Relaxed structures: In0.125Al0.875P/In0.625Ga0.375P on GaAs(001)

Each layer is strained to the substrate's lattice, and an alloy is one quasirandom cell.

A superlattice of the two layers (Al20Ga7In21P48), relaxed in r2SCAN:
96
Lattice="7.9917 0 0 0 7.9917 0 0 0 33.4674" pbc="T T T"
Al 0.032 4.016 0.718
Al 3.966 4.016 0.735
In 0.037 7.972 0.669
Al 3.965 7.974 0.728
P 6 4.102 1.975
P 5.911 7.889 2.041
P 1.996 3.999 2.092
P 2.086 0 2.16
Al 2.011 2.011 3.432
In 5.986 2.014 3.405
Al 2.011 5.983 3.433
Al 5.985 5.981 3.413
P 4.002 5.984 4.75
P 7.99 5.995 4.731
P 0.094 1.997 4.812
P 3.906 2.004 4.831
Al 0.015 4.011 6.073
Al 3.987 4.01 6.076
Al 0.014 7.977 6.076
Al 3.986 7.976 6.081
P 5.997 0.001 7.377
P 2.01 4.007 7.38
P 5.988 3.995 7.359
P 1.998 7.982 7.398
Al 2.012 2.009 8.685
Al 5.984 2.008 8.682
Al 2.011 5.984 8.681
Al 5.983 5.983 8.676
P 0.01 5.909 9.931
P 3.999 1.994 10.021
P 0.002 2.082 9.956
P 3.988 5.997 9.997
Al 0.017 4.01 11.324
Al 3.986 4.01 11.315
Al 3.986 7.977 11.333
In 0.023 7.977 11.381
P 5.993 4.092 12.585
P 2.007 3.996 12.66
P 5.875 7.894 12.72
P 2.131 0.001 12.796
Al 2.038 2.036 14.039
Al 2.035 5.956 14.033
Al 5.958 5.952 14.043
In 5.957 2.038 14.057
P 0.006 5.988 15.269
P 0.112 1.997 15.369
P 3.989 5.878 15.396
P 3.885 2.105 15.493
In 0.032 7.962 16.847
In 0.032 4.02 16.854
Ga 3.966 4.015 16.857
In 3.965 7.964 16.854
P 5.887 3.999 18.21
P 2.109 4.023 18.297
P 5.997 7.988 18.326
P 1.996 7.971 18.413
In 5.956 2.036 19.787
In 5.955 5.955 19.794
In 2.039 2.037 19.856
In 2.039 5.958 19.903
P 7.962 2.109 21.297
P 7.952 5.885 21.314
P 4.032 1.996 21.413
P 4.042 5.995 21.43
Ga 4.044 0.003 22.723
In 7.94 0.005 22.702
Ga 4.034 3.992 22.709
Ga 7.943 3.993 22.694
P 1.991 3.995 23.909
P 2.101 0 24.016
P 5.988 3.993 24.092
P 5.886 0.002 24.201
In 2.028 2.035 25.469
Ga 5.955 2.032 25.467
In 2.028 5.957 25.469
Ga 5.955 5.959 25.469
P 7.884 1.997 26.807
P 7.886 5.995 26.813
P 4.098 2.103 26.918
P 4.096 5.89 26.924
In 4.042 0.004 28.334
In 7.938 0.004 28.337
Ga 4.05 3.993 28.319
In 7.948 3.992 28.332
P 2.115 3.982 29.665
P 1.996 0.016 29.795
P 5.882 3.993 29.781
P 5.989 0.004 29.913
In 2.042 5.952 31.235
In 2.044 2.043 31.289
In 5.949 2.042 31.366
In 5.946 5.952 31.356
P 0.041 5.866 32.749
P 0.023 2.123 32.796
P 3.972 2.003 32.935
P 3.946 5.991 32.889
